Relaxed point defects in MgB9N (R-3m)

Each is one defect in a periodic cell, named by the atoms that it adds and removes. Nearby atoms may have rearranged, and its site needn't be the most stable one. Unless it was free, the lattice is the bulk crystal's, which may come from another functional.

Si in place of one N atom (B72Mg8N7Si, charge +1), relaxed in r2SCAN:
88
Lattice="-5.4778 -3.1626 6.6623 0 6.3252 6.6623 -5.4778 3.1626 -6.6623" pbc="T T T"
B -6.369 2.648 -5.31
B -4.59 2.648 -5.312
B -5.48 4.19 -5.312
B -7.353 2.08 -4.046
B -3.602 2.08 -4.048
B -5.478 5.327 -4.048
Mg -5.471 3.162 -2.978
B -5.48 1.386 -0.321
B -7.015 4.049 -0.308
B -3.938 4.052 -0.333
Si -5.477 3.161 -0.225
B -9.501 0.84 0.322
B -6.961 0.766 0.317
B -3.996 0.769 0.316
B -1.457 0.837 0.32
B -8.295 3.077 0.321
B -2.666 3.079 0.313
B -6.811 5.643 0.321
B -4.144 5.64 0.313
B -5.481 7.807 0.321
N -8.214 1.583 0.641
N -2.744 1.585 0.635
N -5.477 6.319 0.638
B -3.569 4.266 1.349
B -6.372 -0.556 1.362
B -4.587 -0.555 1.364
B -5.482 0.954 1.359
B -9.149 4.249 1.364
B -1.813 4.245 1.36
B -7.398 4.269 1.368
B -8.257 5.797 1.364
B -2.707 5.797 1.359
B -7.341 -1.096 2.62
B -3.616 -1.089 2.625
B -5.48 2.147 2.572
B -10.101 3.679 2.621
B -6.361 3.672 2.58
B -4.599 3.671 2.568
B -0.865 3.672 2.625
B -8.235 6.905 2.621
B -2.727 6.904 2.621
Mg -8.213 1.582 2.73
Mg -2.734 1.577 2.727
Mg -5.478 6.324 2.728
Mg -5.479 -0.021 3.923
Mg -8.24 4.756 3.923
Mg -2.723 4.753 3.919
B -6.336 2.665 4.018
B -4.609 2.663 4.011
B -5.473 4.159 4.016
B -8.203 -0.571 4.06
B -2.749 -0.574 4.065
B -10.073 2.668 4.058
B -0.877 2.662 4.066
B -7.349 7.389 4.059
B -3.609 7.394 4.062
B -8.126 0.59 5.287
B -2.821 0.585 5.296
B -7.274 2.124 5.298
B -3.673 2.12 5.297
B -1.917 2.147 5.295
B -9.028 2.154 5.286
B -5.476 5.24 5.298
B -6.381 6.745 5.29
B -4.576 6.748 5.291
N -5.477 -0.005 6.002
N -8.221 4.746 6.002
N -2.736 4.745 5.999
B -5.476 -1.483 6.343
B -6.718 0.76 6.344
B -4.235 0.756 6.345
B -8.178 3.289 6.344
B -2.77 3.288 6.343
B -6.941 5.441 6.344
B -4.014 5.444 6.343
B -9.5 5.487 6.344
B -1.456 5.484 6.342
B -6.738 2.435 6.992
B -4.217 2.432 6.989
B -5.479 4.621 6.991
N -5.475 3.165 7.348
Mg -5.473 3.164 9.425
B -5.479 1.001 10.734
B -7.348 4.242 10.732
B -3.609 4.242 10.735
B -5.477 2.14 11.978
B -6.361 3.673 11.977
B -4.594 3.672 11.978

Si in place of one N atom (B72Mg8N7Si, charge +3), loosely relaxed in r2SCAN:
88
Lattice="-5.4778 -3.1626 6.6623 0 6.3252 6.6623 -5.4778 3.1626 -6.6623" pbc="T T T"
B -6.376 2.644 -5.308
B -4.609 2.646 -5.322
B -5.492 4.175 -5.322
B -7.351 2.081 -4.055
B -3.609 2.114 -4.068
B -5.451 5.306 -4.07
Mg -5.333 3.247 -2.519
B -5.686 1.592 -0.408
B -6.941 3.766 -0.408
B -4.022 4.002 -0.201
B -9.541 0.817 0.297
B -7.035 0.768 0.302
B -1.468 0.831 0.308
B -3.997 0.86 0.261
B -8.33 3.011 0.3
B -6.731 5.596 0.262
B -5.492 7.8 0.308
B -2.648 3.102 0.356
B -4.116 5.642 0.356
N -8.269 1.551 0.648
N -2.748 1.609 0.635
N -5.458 6.303 0.636
Si -5.406 3.202 0.73
B -6.382 -0.518 1.338
B -4.589 -0.475 1.3
B -5.516 1.037 1.294
B -9.117 4.22 1.338
B -7.338 4.193 1.293
B -8.184 5.752 1.301
B -3.48 4.316 1.421
B -1.75 4.275 1.367
B -2.651 5.835 1.367
B -3.621 -1.084 2.549
B -8.228 6.894 2.547
B -7.345 -1.034 2.623
B -5.463 2.149 2.597
B -10.045 3.644 2.623
B -6.35 3.683 2.599
B -0.808 3.669 2.603
B -2.705 6.954 2.601
Mg -8.338 1.511 2.729
Mg -2.553 1.455 2.705
B -4.528 3.711 2.651
Mg -5.493 6.546 2.706
Mg -5.464 -0.158 3.948
Mg -8.349 4.835 3.947
Mg -2.577 4.837 3.909
B -2.794 -0.621 4.022
B -4.596 2.646 4.02
B -0.846 2.629 4.025
B -6.355 2.656 4.011
B -5.484 4.184 4.021
B -7.412 7.377 4.02
B -3.624 7.439 4.024
B -8.219 -0.558 4.075
B -10.07 2.648 4.074
B -2.827 0.498 5.268
B -8.205 0.563 5.333
B -1.835 2.033 5.252
B -9.091 2.099 5.333
B -7.326 2.095 5.28
B -3.623 2.064 5.267
B -5.502 5.317 5.266
B -6.459 6.789 5.269
B -4.634 6.881 5.252
N -5.492 -0.014 6.001
N -8.235 4.738 6.001
N -2.749 4.738 5.97
B -5.495 -1.496 6.331
B -4.24 0.73 6.33
B -6.725 0.761 6.332
B -2.737 3.248 6.285
B -8.181 3.282 6.332
B -9.52 5.477 6.331
B -6.966 5.45 6.33
B -4.034 5.493 6.283
B -1.471 5.475 6.34
B -4.176 2.411 6.948
B -5.478 4.665 6.948
B -6.709 2.452 6.96
N -5.43 3.19 7.271
Mg -5.524 3.135 9.354
B -5.471 0.981 10.729
B -3.664 4.209 10.657
B -7.363 4.258 10.728
B -4.622 3.656 11.943
B -5.497 2.125 11.964
B -6.384 3.663 11.964

Si in place of one N atom (B72Mg8N7Si, atomic moments summing to 0.5 μB), relaxed in r2SCAN:
88
Lattice="-5.4778 -3.1626 6.6623 0 6.3252 6.6623 -5.4778 3.1626 -6.6623" pbc="T T T"
B -6.377 2.644 -5.321
B -4.582 2.644 -5.322
B -5.48 4.199 -5.322
B -7.371 2.069 -4.051
B -5.479 5.348 -4.051
B -3.586 2.069 -4.05
Mg -5.478 3.163 -3.185
Si -5.476 3.163 -0.723
B -5.478 1.412 -0.297
B -6.993 4.038 -0.295
B -3.96 4.039 -0.296
B -9.496 0.842 0.321
B -6.948 0.779 0.328
B -4.008 0.78 0.329
B -1.461 0.84 0.321
B -8.277 3.081 0.329
B -2.682 3.083 0.329
B -6.807 5.627 0.329
B -4.148 5.624 0.329
B -5.481 7.802 0.321
N -8.214 1.583 0.65
N -2.743 1.583 0.649
N -5.478 6.32 0.65
B -6.367 -0.551 1.371
B -4.591 -0.553 1.371
B -5.48 0.962 1.365
B -9.14 4.25 1.371
B -7.386 4.262 1.367
B -3.571 4.264 1.366
B -1.816 4.25 1.37
B -8.253 5.79 1.371
B -2.705 5.791 1.369
B -7.331 -1.096 2.629
B -3.627 -1.098 2.63
B -5.478 2.151 2.58
B -10.093 3.687 2.629
B -6.354 3.669 2.582
B -4.601 3.669 2.582
B -0.861 3.689 2.63
B -8.243 6.897 2.627
B -2.713 6.898 2.628
Mg -8.187 1.597 2.747
Mg -2.769 1.599 2.745
Mg -5.477 6.288 2.746
Mg -5.477 0.009 3.924
Mg -8.21 4.741 3.924
Mg -2.74 4.743 3.921
B -6.336 2.666 4.032
B -4.619 2.666 4.031
B -5.477 4.153 4.034
B -8.204 -0.572 4.069
B -2.753 -0.573 4.068
B -10.074 2.668 4.067
B -0.882 2.668 4.068
B -7.349 7.388 4.065
B -3.608 7.389 4.067
B -8.132 0.596 5.307
B -2.822 0.595 5.307
B -9.026 2.146 5.306
B -7.272 2.126 5.313
B -3.683 2.126 5.315
B -1.929 2.144 5.305
B -5.477 5.232 5.316
B -6.372 6.744 5.305
B -4.584 6.744 5.304
N -5.478 -0.003 6.008
N -8.219 4.745 6.008
N -2.737 4.745 6.006
B -5.476 -1.481 6.343
B -9.498 5.486 6.343
B -1.457 5.483 6.343
B -6.724 0.759 6.353
B -4.23 0.756 6.354
B -8.182 3.284 6.353
B -2.769 3.284 6.352
B -6.938 5.445 6.354
B -4.018 5.447 6.352
B -6.739 2.434 7.001
B -4.217 2.431 7.002
B -5.481 4.62 7.002
N -5.477 3.163 7.365
Mg -5.476 3.163 9.437
B -5.478 1.007 10.736
B -7.344 4.24 10.734
B -3.613 4.239 10.735
B -5.477 2.14 11.981
B -6.361 3.673 11.981
B -4.594 3.672 11.98

Si in place of one N atom (B198Mg22N21Si, charge +2, atomic moments summing to 0.7 μB), relaxed in r2SCAN:
242
Lattice="-10.9556 3.1626 -6.6623 2.7389 -11.0692 -6.6623 -2.7389 -1.5813 13.3247" pbc="T T T"
B -8.21 -6.886 -11.991
B -4.615 -8.971 -10.719
B -8.2 -5.772 -10.719
B -9.073 -4.256 -10.715
B -5.475 -8.471 -9.263
B -9.076 -5.261 -9.274
B -7.33 -5.254 -9.263
B -8.207 -3.752 -9.264
Mg -8.069 -7.81 -8.948
B -5.425 -7.338 -7.998
B -6.327 -5.78 -7.998
B -4.562 -5.798 -8.015
B -8.212 -2.611 -8.012
B -9.1 -1.078 -8.014
N -2.712 -7.905 -7.328
B -2.733 -9.386 -6.985
B -1.434 -7.167 -6.983
B -3.963 -7.147 -6.976
B -5.433 -4.606 -6.977
B -9.67 -2.422 -6.985
B -6.756 -2.416 -6.985
B -6.73 -7.056 -6.907
B 1.288 -10.231 -6.357
B -1.281 -10.227 -6.346
B -5.38 -7.979 -6.311
B 0.01 -8.009 -6.344
B -3.976 -5.46 -6.338
B -9.525 -5.436 -6.342
B -6.862 -5.418 -6.311
B -8.212 -3.257 -6.338
B -9.672 -0.742 -6.344
Si -8.201 -7.897 -6.166
N -5.48 -9.474 -5.99
N 0.005 -9.49 -6.018
N -8.206 -4.754 -5.99
N -2.705 -4.728 -6.005
B -2.735 -10.042 -5.311
B -6.242 -6.767 -5.263
B -4.506 -6.8 -5.289
B -0.868 -6.841 -5.311
B -5.403 -5.246 -5.289
B -9.101 -2.092 -5.311
B -7.327 -2.089 -5.31
B -8.219 -0.555 -5.31
B -10.068 2.656 -5.329
B -8.208 -8.928 -4.081
B -2.727 -8.909 -4.054
B -9.102 -7.384 -4.077
B -7.291 -7.37 -4.051
B -10.084 -2.654 -4.057
B -6.342 -2.648 -4.051
B -8.224 0.592 -4.058
B -9.101 2.107 -4.057
Mg 0.087 -9.546 -3.952
B -3.559 -7.382 -4.043
B -1.833 -7.412 -4.049
B -5.436 -4.133 -4.043
B -4.599 -2.625 -4.047
Mg -10.976 0.109 -3.954
Mg -5.339 -9.557 -3.889
Mg -2.699 -4.726 -3.92
Mg -8.209 -4.599 -3.888
Mg -5.474 0.014 -3.922
Mg -0.004 -6.327 -2.762
Mg -8.212 -1.546 -2.759
B -9.093 -8.412 -2.663
B -7.339 -8.414 -2.653
B -8.216 -6.892 -2.651
Mg -5.329 -6.24 -2.726
Mg -2.777 -1.588 -2.734
B -3.59 -8.406 -2.609
B -1.851 -8.411 -2.616
B -2.714 -6.898 -2.602
B -10.088 -3.656 -2.61
B -0.871 -3.676 -2.608
B -6.336 -3.647 -2.608
B -4.595 -3.64 -2.601
B -10.96 -2.152 -2.625
B -5.474 -2.137 -2.604
B -9.094 1.092 -2.614
B -7.351 1.087 -2.608
B -0.072 -10.52 -1.357
B -10.077 -8.982 -1.391
B -6.364 -8.979 -1.382
B -4.594 -8.974 -1.366
B -0.904 -8.971 -1.356
B 0.867 -8.963 -1.362
B -8.214 -5.762 -1.38
B -2.736 -5.76 -1.352
B -9.1 -4.232 -1.363
B -7.324 -4.232 -1.365
B -3.621 -4.224 -1.351
B -1.855 -4.228 -1.352
B -10.959 -1.047 -1.361
B -10.065 0.483 -1.367
B -4.598 0.513 -1.351
B -5.483 -1.013 -1.348
B -6.369 0.518 -1.349
N -10.951 -6.326 -0.669
N -5.473 -6.322 -0.669
N -0.004 -6.317 -0.669
N -8.211 -1.589 -0.669
N -2.742 -1.578 -0.661
B -4.044 -10.325 -0.331
B -1.512 -10.319 -0.317
B 1.237 -10.275 -0.314
B -10.952 -7.81 -0.342
B -5.482 -7.805 -0.342
B -0.022 -7.785 -0.328
B -9.666 -5.589 -0.338
B -6.758 -5.585 -0.34
B -4.193 -5.577 -0.321
B -1.287 -5.575 -0.324
B -8.21 -3.073 -0.331
B -2.738 -3.058 -0.321
B -9.49 -0.871 -0.329
B -6.932 -0.838 -0.32
B -4.024 -0.836 -0.321
B -1.455 -0.838 -0.328
B -11.012 1.46 -0.322
B -0.1 -11.173 0.328
B -9.5 -8.648 0.29
B -6.939 -8.645 0.294
B -4.034 -8.644 0.309
B -1.478 -8.637 0.321
B -8.213 -6.427 0.296
B -2.743 -6.414 0.318
B -9.663 -3.914 0.313
B -6.758 -3.906 0.31
B -4.192 -3.897 0.319
B -1.283 -3.899 0.316
B -10.955 -1.703 0.32
B -5.478 -1.677 0.321
B 0 -1.677 0.306
B -9.467 0.795 0.317
B -6.927 0.842 0.324
N -8.218 -7.906 0.624
N 0.002 -3.16 0.644
N -2.752 -7.897 0.652
N -10.946 -3.175 0.656
N -5.478 -3.16 0.653
B -6.375 -9.991 1.338
B -4.605 -9.993 1.342
B -5.487 -8.459 1.333
B -9.096 -5.265 1.34
B -7.326 -5.261 1.334
B -3.623 -5.248 1.349
B -1.853 -5.25 1.347
B -8.211 -3.729 1.341
B -2.736 -3.716 1.348
B -0.881 -0.509 1.344
B -0.942 -9.986 1.361
B 0.819 -9.974 1.358
B -0.026 -8.439 1.355
B -11.857 -0.561 1.358
B -10.057 -0.544 1.354
B -6.362 -0.508 1.354
B -4.59 -0.507 1.351
B -10.965 0.959 1.352
B -3.632 -10.562 2.606
B -1.899 -10.553 2.617
B -5.478 -7.328 2.594
B -0.008 -7.318 2.61
B -10.07 -5.837 2.61
B -6.344 -5.822 2.594
B -4.604 -5.819 2.603
B -0.873 -5.812 2.602
B -8.207 -2.598 2.602
B -2.738 -2.58 2.601
B -9.081 -1.097 2.61
B -7.342 -1.082 2.61
B -3.602 -1.079 2.6
B -1.848 -1.066 2.618
Mg -8.232 -7.92 2.692
Mg -2.785 -7.875 2.738
Mg -10.948 -3.223 2.743
Mg -5.473 -3.174 2.734
Mg -5.471 -9.475 3.907
Mg -0.132 -9.413 3.941
Mg -8.183 -4.739 3.905
Mg -2.747 -4.744 3.898
Mg -10.955 -0.139 3.94
Mg -5.442 -0.026 3.904
B -6.346 -6.827 4.036
B -4.606 -6.829 4.049
B -0.875 -6.824 4.049
B -5.478 -5.318 4.047
B -7.343 -2.095 4.05
B -3.616 -2.088 4.044
B -1.89 -11.571 4.054
B -2.755 -10.06 4.056
B -9.086 -2.097 4.051
B -1.88 -2.085 4.054
B -8.213 -0.589 4.055
B -2.746 -0.584 4.055
B -0.89 -12.141 5.294
B -2.732 -8.93 5.311
B -3.618 -7.4 5.307
B -1.848 -7.4 5.307
B -5.477 -4.183 5.307
B -10.07 -2.655 5.31
B -0.928 -2.71 5.3
B -6.361 -2.65 5.308
B -4.593 -2.649 5.304
B -8.224 0.557 5.299
N -2.751 -4.766 5.994
N -8.203 -4.724 5.996
N -10.959 -0.005 5.994
N -5.506 0.002 5.992
B -1.276 -8.751 6.341
B -2.736 -6.242 6.337
B -1.474 -4.055 6.342
B -6.923 -3.989 6.341
B -4.025 -4.004 6.335
B -10.957 -1.485 6.342
B -5.486 -1.48 6.334
B -12.242 0.742 6.321
B -9.679 0.743 6.325
B -4.173 -7.069 6.982
B -1.275 -7.076 6.98
B -5.466 -4.832 6.982
B -1.51 -2.403 6.986
B -9.501 -2.319 6.983
B -6.933 -2.316 6.98
B -4.035 -2.325 6.979
B -8.227 -0.095 6.976
N -8.219 -1.577 7.318
N -2.749 -1.586 7.332
B -1.839 -8.427 8.014
B -2.724 -6.892 8.012
B -6.358 -3.662 8.014
B -4.589 -3.668 8.013
B -5.479 -2.132 8.009
B -2.742 -5.762 9.27
B -1.869 -4.267 9.281
B -3.609 -4.245 9.272
B -5.49 -1 9.269
Mg -2.883 -1.661 9.435
B -1.869 -5.262 10.719
B -2.744 -3.754 10.718
B -6.366 -0.498 10.715
B -2.743 -2.606 11.958

Fe in place of one B atom (B71FeMg8N8, charge -1), loosely relaxed in r2SCAN:
88
Lattice="-5.4778 -3.1626 6.6623 0 6.3252 6.6623 -5.4778 3.1626 -6.6623" pbc="T T T"
B -6.377 2.674 -5.296
B -4.612 2.705 -5.265
B -5.528 4.239 -5.32
B -5.573 5.403 -4.066
B -7.358 2.104 -4.05
B -3.623 2.143 -4.022
Mg -5.463 3.229 -2.744
B -6.242 5.775 -2.445
N -5.492 3.156 -0.657
B -5.487 1.677 -0.332
B -6.771 3.894 -0.283
B -4.192 3.891 -0.328
B -6.944 0.841 0.318
B -4.033 0.832 0.306
B -1.467 0.828 0.289
B -9.511 0.864 0.346
B -2.727 3.045 0.281
B -8.239 3.072 0.346
B -4.187 5.571 0.3
B -6.768 5.582 0.351
B -5.473 7.823 0.376
N -2.75 1.559 0.613
N -8.224 1.591 0.685
N -5.476 6.326 0.667
B -6.367 -0.512 1.345
B -4.599 -0.512 1.348
B -5.485 1.023 1.342
B -3.626 4.223 1.345
B -2.745 5.76 1.337
B -7.371 4.236 1.382
B -9.154 4.262 1.356
B -8.236 5.78 1.351
Fe -1.614 4.083 1.581
B -7.36 -1.09 2.59
B -3.62 -1.077 2.613
B -5.488 2.164 2.593
B -10.18 3.731 2.615
B -6.4 3.653 2.63
B -4.662 3.68 2.561
B -8.232 6.913 2.601
B -2.801 6.939 2.551
Mg -2.732 1.727 2.718
Mg -5.501 6.332 2.735
Mg -8.17 1.531 2.783
B -0.914 3.922 3.193
Mg -5.468 -0.022 3.866
Mg -8.26 4.758 3.934
Mg -2.938 4.86 3.884
B -10.012 2.576 3.984
B -4.609 2.667 4.031
B -5.483 4.165 4.042
B -7.35 7.407 4.043
B -3.613 7.397 4.041
B -8.212 -0.586 4.055
B -2.738 -0.572 4.06
B -6.35 2.651 4.053
B -10.737 4.053 4.32
B -8.194 0.526 5.294
B -2.729 0.551 5.323
B -9.059 2.039 5.276
B -7.315 2.063 5.288
B -3.602 2.097 5.287
B -5.484 5.302 5.301
B -6.374 6.836 5.302
B -4.603 6.834 5.298
B -1.83 2.068 5.362
N -5.453 -0.017 5.931
N -8.221 4.746 6.023
N -2.734 4.744 5.996
B -5.474 -1.487 6.301
B -6.753 0.713 6.294
B -4.195 0.741 6.313
B -8.221 3.245 6.33
B -2.734 3.261 6.337
B -6.939 5.485 6.338
B -4.024 5.486 6.335
B -1.446 5.476 6.344
B -9.483 5.509 6.408
B -6.758 2.4 6.95
B -4.2 2.434 6.954
B -5.481 4.652 6.968
N -5.479 3.176 7.261
Mg -5.718 3.031 9.329
B -7.357 4.225 10.691
B -3.614 4.232 10.715
B -6.348 3.632 11.943
B -4.573 3.662 11.986
B -5.408 2.12 12.064

Fe in place of one B atom (B71FeMg8N8, charge +1, atomic moments summing to 1.9 μB), loosely relaxed in r2SCAN:
88
Lattice="-5.4778 -3.1626 6.6623 0 6.3252 6.6623 -5.4778 3.1626 -6.6623" pbc="T T T"
B -6.395 2.634 -5.31
B -4.629 2.648 -5.284
B -5.56 4.17 -5.285
B -3.607 2.091 -4.051
B -7.357 2.083 -4.048
B -5.512 5.33 -4.05
Mg -5.484 3.196 -2.778
N -5.449 3.157 -0.683
B -5.363 1.68 -0.408
B -6.758 3.871 -0.303
B -4.179 3.911 -0.335
Fe -7.124 1.052 0.229
B -3.974 0.816 0.29
B -1.474 0.827 0.311
B -2.735 3.065 0.314
B -6.76 5.578 0.33
B -4.194 5.582 0.311
B -5.478 7.805 0.328
B -9.608 0.857 0.386
B -8.288 3.128 0.389
N -2.736 1.582 0.641
N -5.477 6.32 0.652
N -8.559 1.757 0.932
B -6.317 -0.555 1.327
B -4.558 -0.521 1.337
B -5.419 0.992 1.33
B -3.625 4.23 1.338
B -2.742 5.766 1.342
B -1.859 4.233 1.355
B -9.128 4.3 1.383
B -7.345 4.259 1.38
B -8.219 5.796 1.353
B -7.337 -1.072 2.57
B -3.611 -1.073 2.63
B -5.491 2.143 2.577
B -4.608 3.643 2.573
B -10.113 3.683 2.614
B -6.356 3.658 2.615
B -0.895 3.675 2.631
B -8.23 6.909 2.61
B -2.727 6.908 2.579
Mg -2.71 1.589 2.728
Mg -5.456 6.315 2.728
Mg -8.236 1.587 2.942
Mg -5.465 -0.016 3.942
Mg -8.241 4.745 3.91
Mg -2.757 4.75 3.898
B -8.191 -0.582 4.045
B -4.589 2.629 4.023
B -10.095 2.666 4.048
B -5.439 4.136 4.027
B -7.333 7.389 4.044
B -3.559 7.388 4.03
B -2.733 -0.582 4.075
B -6.33 2.646 4.051
B -0.877 2.659 4.076
B -6.263 6.767 5.207
B -2.753 0.539 5.336
B -8.205 0.556 5.306
B -9.096 2.097 5.301
B -7.321 2.092 5.308
B -3.622 2.084 5.301
B -1.856 2.064 5.319
B -5.406 5.268 5.26
B -4.509 6.788 5.264
N -5.482 0.001 6.025
N -8.197 4.747 6.011
N -2.708 4.723 5.98
B -5.516 -1.483 6.345
B -6.761 0.743 6.349
B -4.218 0.766 6.349
B -8.211 3.258 6.337
B -2.73 3.253 6.332
B -6.876 5.415 6.291
B -3.981 5.462 6.32
B -1.447 5.477 6.331
B -9.485 5.5 6.365
B -6.762 2.417 6.982
B -4.198 2.435 6.975
B -5.446 4.617 6.969
N -5.481 3.156 7.315
Mg -5.478 3.128 9.402
B -5.485 1.007 10.738
B -7.309 4.243 10.685
B -3.605 4.237 10.738
B -5.458 2.146 11.985
B -6.357 3.672 11.964
B -4.587 3.689 11.998

Fe in place of one B atom (B71FeMg8N8, charge +3, atomic moments summing to 1.9 μB), loosely relaxed in r2SCAN:
88
Lattice="-5.4778 -3.1626 6.6623 0 6.3252 6.6623 -5.4778 3.1626 -6.6623" pbc="T T T"
B -6.381 2.625 -5.31
B -4.62 2.653 -5.286
B -5.545 4.17 -5.273
B -3.609 2.102 -4.052
B -7.35 2.083 -4.047
B -5.506 5.326 -4.042
Mg -5.48 3.197 -2.765
N -5.462 3.146 -0.643
B -5.359 1.688 -0.387
B -6.754 3.88 -0.306
B -4.176 3.905 -0.326
B -3.954 0.819 0.301
B -1.463 0.828 0.317
Fe -7.152 0.953 0.307
B -8.28 3.137 0.348
B -2.734 3.063 0.321
B -6.759 5.585 0.332
B -4.197 5.581 0.311
B -5.47 7.802 0.328
B -9.598 0.848 0.353
N -2.727 1.579 0.642
N -5.472 6.321 0.641
N -8.583 1.787 0.864
B -6.306 -0.561 1.338
B -4.541 -0.534 1.337
B -5.392 1.004 1.339
B -3.625 4.229 1.345
B -2.743 5.77 1.344
B -1.855 4.232 1.364
B -9.13 4.29 1.382
B -7.348 4.258 1.381
B -8.213 5.793 1.353
B -7.345 -1.057 2.581
B -3.608 -1.083 2.629
B -5.504 2.142 2.589
B -4.613 3.647 2.572
B -10.11 3.677 2.611
B -6.368 3.657 2.614
B -0.892 3.672 2.633
B -8.223 6.899 2.619
B -2.732 6.914 2.575
Mg -2.69 1.607 2.735
Mg -5.453 6.325 2.706
Mg -8.271 1.611 2.961
Mg -8.26 4.736 3.902
Mg -2.74 4.737 3.893
Mg -5.47 -0.018 3.953
B -4.59 2.638 4.019
B -5.457 4.147 4.018
B -3.576 7.406 4.023
B -8.193 -0.574 4.052
B -2.739 -0.574 4.066
B -6.338 2.645 4.059
B -10.092 2.663 4.056
B -0.87 2.662 4.079
B -7.346 7.398 4.065
B -6.27 6.791 5.222
B -8.205 0.55 5.314
B -2.757 0.552 5.314
B -9.097 2.088 5.304
B -7.323 2.087 5.311
B -3.621 2.099 5.29
B -1.857 2.075 5.315
B -5.404 5.268 5.262
B -4.517 6.795 5.267
N -5.482 0 6.046
N -8.197 4.735 6.006
N -2.704 4.731 5.981
B -5.522 -1.476 6.316
B -4.224 0.775 6.32
B -8.212 3.248 6.339
B -2.727 3.261 6.336
B -6.896 5.394 6.285
B -3.974 5.462 6.32
B -1.442 5.474 6.332
B -6.759 0.742 6.363
B -9.479 5.487 6.351
B -6.763 2.415 6.987
B -4.196 2.433 6.971
B -5.43 4.607 6.964
N -5.474 3.16 7.288
Mg -5.486 3.112 9.401
B -5.472 1.007 10.731
B -7.32 4.242 10.689
B -3.614 4.239 10.73
B -5.45 2.148 11.975
B -6.365 3.66 11.953
B -4.595 3.696 11.98

Fe in place of one B atom (B71FeMg8N8, charge -3), loosely relaxed in r2SCAN:
88
Lattice="-5.4778 -3.1626 6.6623 0 6.3252 6.6623 -5.4778 3.1626 -6.6623" pbc="T T T"
B -6.37 2.666 -5.311
B -4.611 2.709 -5.275
B -5.541 4.236 -5.327
B -7.348 2.101 -4.058
B -3.624 2.196 -4.005
Mg -5.453 3.35 -2.732
B -6.144 5.67 -2.416
N -5.47 3.161 -0.644
B -5.474 1.681 -0.34
B -6.758 3.882 -0.262
B -4.159 3.898 -0.318
B -6.933 0.846 0.317
B -4.026 0.825 0.286
B -1.467 0.82 0.271
B -9.513 0.863 0.339
B -2.707 3.048 0.326
B -4.164 5.583 0.302
B -8.237 3.072 0.352
B -6.757 5.574 0.357
B -5.465 7.823 0.358
N -2.754 1.531 0.577
N -8.221 1.588 0.691
N -5.467 6.33 0.66
B -6.354 -0.503 1.34
B -4.585 -0.503 1.339
B -5.47 1.031 1.332
B -8.222 5.781 1.347
B -2.725 5.808 1.341
B -7.379 4.232 1.398
B -3.626 4.237 1.353
B -9.166 4.268 1.35
Fe -1.655 4.151 1.614
B -2.807 6.975 2.544
B -7.353 -1.069 2.592
B -3.602 -1.071 2.606
Mg -2.629 2.026 2.603
B -5.466 2.175 2.585
B -0.138 2.238 2.59
B -10.215 3.742 2.608
B -4.681 3.713 2.553
B -8.225 6.906 2.601
B -6.416 3.644 2.651
Mg -5.484 6.33 2.729
Mg -8.196 1.544 2.816
B -1.027 3.709 3.182
Mg -2.901 4.877 3.836
Mg -5.428 0.002 3.862
Mg -8.366 4.681 3.925
B -2.718 -0.572 4.05
B -9.964 2.568 4.005
B -4.592 2.67 4.018
B -5.479 4.165 4.043
B -7.34 7.404 4.033
B -3.605 7.42 4.034
B -8.203 -0.556 4.069
B -6.339 2.643 4.058
B -10.743 4.057 4.248
B -8.168 0.537 5.33
B -2.708 0.54 5.325
B -9.016 2.063 5.291
B -7.279 2.081 5.313
B -3.568 2.092 5.268
B -5.477 5.313 5.292
B -6.367 6.844 5.294
B -4.6 6.841 5.283
B -1.786 2.038 5.371
N -5.441 -0.012 5.935
N -2.723 4.742 5.975
N -8.207 4.763 6.011
B -5.471 -1.485 6.294
B -6.734 0.738 6.347
B -4.181 0.746 6.305
B -8.181 3.26 6.335
B -2.708 3.255 6.319
B -6.925 5.497 6.328
B -4.015 5.493 6.317
B -1.433 5.473 6.325
B -9.48 5.509 6.39
B -4.174 2.451 6.935
B -6.725 2.434 6.973
B -5.454 4.672 6.956
N -5.428 3.216 7.243
Mg -5.772 2.87 9.284
B -7.347 4.241 10.679
B -3.603 4.232 10.705
B -6.339 3.634 11.925
B -5.403 2.109 12.03
B -4.568 3.663 11.973
